Relaxed structures: I-4 Ni3P(100) on I4/mcm Zr2Si(101)

3 cells of Ni3P(100) on 4 of Zr2Si(101), with [010] along [10-1]; the film is strained by +2.2% and −4.2% in the plane and +1.9% along its normal. The learned potential PET-MAD placed the film on the substrate, for up to three pairs of terminations. DFT then relaxed up to 6 Å on each side of the interface, with the rest of the substrate held and the rest of the film rigid, and the same atoms of each slab alone.

The interface (108 Ni, 36 P, 24 Si and 48 Zr atoms), relaxed in r2SCAN+rVV10:
216
Lattice="6.6733 5.2154 0 -8.1521 10.4308 0 0 0 38.4" pbc="T T F"
Zr 0.395 3.161 6.837
Zr -3.681 8.377 6.837
Zr 1.694 8.377 6.837
Zr -2.382 13.592 6.837
Si 0.421 0.385 7.049
Si -3.654 5.601 7.049
Si 1.72 5.601 7.049
Si -2.356 10.816 7.049
Zr -0.954 6.293 7.534
Zr 4.421 6.293 7.534
Zr -5.03 11.508 7.534
Zr 0.345 11.508 7.534
Zr -2.208 3.783 8.739
Zr 3.167 3.783 8.739
Zr -6.284 8.998 8.739
Zr -0.909 8.998 8.739
Si 0.476 4.581 9.156
Si 5.851 4.581 9.156
Si -3.6 9.796 9.156
Si 1.775 9.796 9.156
Zr 0.58 1.792 9.516
Zr -3.496 7.008 9.516
Zr 1.879 7.008 9.516
Zr -2.197 12.223 9.516
Zr -0.922 6.343 10.831
Zr 4.452 6.343 10.831
Zr -4.998 11.559 10.831
Zr 0.376 11.559 10.831
Si -0.828 3.555 11.211
Si 4.547 3.556 11.211
Si -4.904 8.771 11.211
Si 0.471 8.771 11.211
Zr 1.858 4.331 11.597
Zr -2.218 9.546 11.597
Zr 3.156 9.546 11.597
Zr -0.92 14.762 11.597
Zr 0.547 1.744 12.921
Zr -3.508 6.971 12.899
Zr 1.861 6.968 12.901
Zr -2.224 12.181 12.874
Si 3.213 2.54 13.245
Si 0.47 12.968 13.248
Si -0.813 7.745 13.289
Si 4.555 7.741 13.295
Zr 4.638 4.945 13.64
Zr -0.703 4.951 13.695
Zr -4.83 10.165 13.651
Zr 0.564 10.174 13.669
Zr -2.267 9.494 14.918
Zr 3.123 9.554 14.916
Zr -0.944 14.704 14.964
Zr 1.829 4.301 15.056
Si 3.274 6.713 15.293
Si -2.108 6.728 15.377
Si -6.227 11.893 15.361
Si -0.858 11.953 15.362
Zr -3.574 12.709 15.59
Zr -4.829 7.488 15.66
Zr 0.593 7.497 15.748
Zr -0.709 2.305 15.78
Zr 4.63 4.856 16.948
Zr 0.467 10.154 17.091
Si -2.247 10.956 17.121
Zr -4.832 10.106 17.187
Zr -0.636 5.143 17.295
Si -3.441 5.717 17.371
Si -7.55 10.814 17.413
Zr 3.492 8.26 17.538
Si 2.095 5.723 17.596
Zr 1.866 2.713 17.805
Zr -2.15 8.199 17.809
Zr -0.875 13.331 17.945
Ni -4.841 7.234 18.233
Ni -3.584 12.643 18.273
Ni 0.714 7.458 18.634
Ni 4.073 6.389 19.052
Ni -0.883 3.266 19.151
Ni 1.972 9.903 19.215
Ni -1.993 10.883 19.246
Ni 3.223 4.185 19.299
Ni -6.208 10.566 19.349
P 5.412 4.253 19.39
Ni -2.323 5.467 19.359
P 0.237 11.392 19.487
Ni -0.303 1.007 19.679
P 1.12 4.045 19.941
P 2.642 7.98 19.859
P -4.107 11.041 19.913
P -1.251 7.437 20.015
Ni -5.877 8.185 20.146
Ni -0.353 9.428 20.373
Ni 2.162 6.024 20.602
Ni -3.112 12.941 20.633
Ni 2.476 2.233 20.703
Ni -0.231 5.611 20.691
Ni -2.928 9.044 20.661
Ni -1.168 14.499 20.928
Ni 4.385 7.495 21.124
Ni 1.585 11.105 21.227
Ni 4.394 4.908 21.342
Ni -1.004 11.866 21.308
P -1.883 4.34 21.401
P 0.945 0.827 21.52
Ni 1.527 8.431 21.545
Ni 0.098 2.942 21.561
Ni -2.621 6.484 21.604
Ni -5.253 10.025 21.611
P -4.435 7.848 21.679
Ni 2.016 4.311 22.297
Ni -0.742 7.847 22.291
P -1.509 9.99 22.283
Ni -3.344 11.31 22.357
P -4.269 13.456 22.424
P 1.117 6.465 22.479
Ni 5.815 6.093 22.788
Ni 3.102 9.619 22.793
Ni 0.349 13.076 22.806
Ni 3.211 6.723 23.045
Ni -2.187 13.703 23.013
Ni -0.664 5.377 23.146
Ni 0.483 10.195 23.09
Ni 2.104 1.93 23.162
Ni -3.268 8.944 23.183
Ni -1.504 3.113 23.475
Ni -4.184 6.637 23.544
Ni -6.919 10.085 23.48
P 0.645 3.511 23.87
P -2.032 6.999 23.899
P -4.766 10.482 23.884
Ni 3.94 4.567 23.969
Ni 1.204 8.03 24.019
Ni -1.494 11.492 23.977
Ni 1.494 5.455 24.525
Ni -1.224 8.932 24.525
Ni -3.941 12.409 24.525
P 6.018 4.896 24.604
P 3.3 8.373 24.604
P 0.583 11.85 24.604
Ni 0.28 1.673 24.99
Ni -2.438 5.149 24.99
Ni -5.155 8.626 24.99
Ni 4.5 6.577 25.29
Ni 1.783 10.054 25.29
Ni -0.934 13.531 25.29
Ni 2.276 3.182 25.476
Ni -0.442 6.659 25.476
Ni -3.159 10.136 25.476
Ni -0.383 4.013 25.762
Ni -3.101 7.489 25.762
Ni -5.818 10.966 25.762
P 2.989 5.117 26.087
P 0.271 8.594 26.087
P -2.446 12.071 26.087
Ni 2.152 7.255 26.192
Ni -0.565 10.732 26.192
Ni -3.283 14.209 26.192
Ni -2.637 3.476 26.776
Ni -5.355 6.953 26.776
Ni -8.072 10.43 26.776
P -0.767 2.156 26.913
P -3.485 5.633 26.913
P -6.202 9.11 26.913
Ni 1.083 5.157 27.235
Ni -1.634 8.634 27.235
Ni -4.351 12.111 27.235
Ni 1.287 2.403 27.538
Ni -1.43 5.88 27.538
Ni -4.148 9.357 27.538
Ni 4.114 6.25 27.684
Ni 1.397 9.727 27.684
Ni -1.321 13.204 27.684
Ni 3.175 3.954 27.998
Ni 0.458 7.431 27.998
Ni -2.259 10.908 27.998
P 5.383 4.405 28.339
P 2.666 7.882 28.339
P -0.051 11.359 28.339
Ni -0.741 3.729 28.423
Ni -3.458 7.206 28.423
Ni -6.175 10.683 28.423
Ni -0.409 1.122 28.967
Ni -3.127 4.599 28.967
Ni -5.844 8.076 28.967
P 1.315 4 29.138
P -1.403 7.477 29.138
P -4.12 10.954 29.138
Ni 2.168 6.071 29.388
Ni -0.549 9.548 29.388
Ni -3.266 13.025 29.388
Ni 4.323 7.584 29.864
Ni 1.606 11.061 29.864
Ni -1.111 14.537 29.864
Ni 2.5 2.178 30.004
Ni -0.218 5.655 30.004
Ni -2.935 9.132 30.004
Ni 4.227 4.924 30.121
Ni 1.509 8.401 30.121
Ni -1.208 11.877 30.121
Ni 0.09 2.941 30.647
Ni -2.627 6.418 30.647
Ni -5.344 9.895 30.647
P -1.708 4.246 30.753
P -4.426 7.723 30.753
P -7.143 11.2 30.753
Ni 2.019 4.461 31.194
Ni -0.698 7.938 31.194
Ni -3.416 11.415 31.194
Ni 5.713 5.997 31.436
Ni 2.995 9.474 31.436
Ni 0.278 12.951 31.436
P 3.827 3.209 31.465
P 1.11 6.686 31.465
P -1.608 10.163 31.465
Ni 3.188 6.677 31.622
Ni 0.47 10.154 31.622
Ni -2.247 13.631 31.622

The strained slab of I-4 Ni3P(100) alone (108 Ni and 36 P atoms), relaxed in r2SCAN+rVV10:
144
Lattice="6.6733 5.2154 0 -8.1521 10.4308 0 0 0 25.6" pbc="T T F"
Ni 4.108 6.394 6.457
Ni 1.39 9.871 6.457
Ni -1.327 13.348 6.457
Ni 3.178 4.128 6.745
Ni 0.46 7.605 6.745
Ni -2.257 11.081 6.745
P 5.389 4.501 6.765
P 2.671 7.978 6.765
P -0.046 11.455 6.765
Ni -0.915 3.48 7.126
Ni -3.632 6.957 7.126
Ni -6.35 10.434 7.126
P 1.145 4.064 7.419
P -1.572 7.541 7.419
P -4.289 11.018 7.419
Ni -0.49 1.098 7.613
Ni -3.208 4.575 7.613
Ni -5.925 8.052 7.613
Ni 2.118 6.065 7.87
Ni -0.599 9.542 7.87
Ni -3.317 13.018 7.87
Ni 2.411 2.264 8.181
Ni -0.306 5.74 8.181
Ni -3.023 9.217 8.181
Ni 4.18 7.535 8.559
Ni 1.463 11.012 8.559
Ni -1.254 14.489 8.559
Ni 4.293 4.951 8.753
Ni 1.576 8.428 8.753
Ni -1.141 11.905 8.753
P -1.71 4.258 9.097
P -4.428 7.735 9.097
P -7.145 11.212 9.097
Ni 0.198 2.911 9.214
Ni -2.519 6.388 9.214
Ni -5.237 9.865 9.214
Ni 2.001 4.434 9.745
Ni -0.716 7.911 9.745
Ni -3.434 11.388 9.745
P 3.857 3.08 9.806
P 1.14 6.557 9.806
P -1.577 10.034 9.806
Ni 5.75 6.053 10.248
Ni 3.032 9.53 10.248
Ni 0.315 13.007 10.248
Ni 3.178 6.719 10.537
Ni 0.461 10.196 10.537
Ni -2.256 13.673 10.537
Ni 2.131 1.952 10.662
Ni -0.586 5.429 10.662
Ni -3.304 8.906 10.662
Ni -1.496 3.109 10.994
Ni -4.214 6.586 10.994
Ni -6.931 10.063 10.994
P 0.676 3.526 11.367
P -2.041 7.003 11.367
P -4.758 10.48 11.367
Ni 3.906 4.546 11.45
Ni 1.189 8.023 11.45
Ni -1.528 11.5 11.45
Ni 1.476 5.451 12
Ni -1.242 8.928 12
Ni -3.959 12.405 12
P 5.999 4.892 12.079
P 3.282 8.369 12.079
P 0.565 11.846 12.079
Ni 0.262 1.669 12.465
Ni -2.456 5.145 12.465
Ni -5.173 8.622 12.465
Ni 4.482 6.573 12.765
Ni 1.765 10.05 12.765
Ni -0.953 13.527 12.765
Ni 2.258 3.178 12.951
Ni -0.46 6.655 12.951
Ni -3.177 10.132 12.951
Ni -0.402 4.009 13.237
Ni -3.119 7.486 13.237
Ni -5.837 10.963 13.237
P 2.97 5.113 13.563
P 0.253 8.59 13.563
P -2.464 12.067 13.563
Ni 2.133 7.251 13.667
Ni -0.584 10.728 13.667
Ni -3.301 14.205 13.667
Ni -2.656 3.472 14.252
Ni -5.373 6.949 14.252
Ni -8.09 10.426 14.252
P -0.786 2.152 14.388
P -3.503 5.629 14.388
P -6.22 9.106 14.388
Ni 1.065 5.153 14.71
Ni -1.652 8.63 14.71
Ni -4.37 12.107 14.71
Ni 1.269 2.399 15.013
Ni -1.449 5.876 15.013
Ni -4.166 9.353 15.013
Ni 4.096 6.246 15.16
Ni 1.378 9.723 15.16
Ni -1.339 13.2 15.16
Ni 3.157 3.95 15.473
Ni 0.44 7.427 15.473
Ni -2.278 10.904 15.473
P 5.365 4.401 15.814
P 2.648 7.878 15.814
P -0.07 11.355 15.814
Ni -0.759 3.725 15.898
Ni -3.476 7.202 15.898
Ni -6.194 10.679 15.898
Ni -0.428 1.118 16.442
Ni -3.145 4.595 16.442
Ni -5.862 8.072 16.442
P 1.296 3.996 16.613
P -1.421 7.473 16.613
P -4.138 10.95 16.613
Ni 2.15 6.067 16.863
Ni -0.567 9.544 16.863
Ni -3.285 13.021 16.863
Ni 4.305 7.58 17.339
Ni 1.588 11.057 17.339
Ni -1.13 14.533 17.339
Ni 2.481 2.174 17.479
Ni -0.236 5.651 17.479
Ni -2.953 9.128 17.479
Ni 4.208 4.92 17.596
Ni 1.491 8.396 17.596
Ni -1.226 11.873 17.596
Ni 0.072 2.937 18.122
Ni -2.645 6.414 18.122
Ni -5.362 9.89 18.122
P -1.727 4.242 18.228
P -4.444 7.719 18.228
P -7.161 11.196 18.228
Ni 2.001 4.457 18.669
Ni -0.717 7.934 18.669
Ni -3.434 11.411 18.669
P 3.809 3.205 18.941
Ni 5.694 5.993 18.912
P 1.091 6.682 18.941
Ni 2.977 9.47 18.912
P -1.626 10.159 18.941
Ni 0.26 12.947 18.912
Ni 3.17 6.673 19.097
Ni 0.452 10.15 19.097
Ni -2.265 13.627 19.097
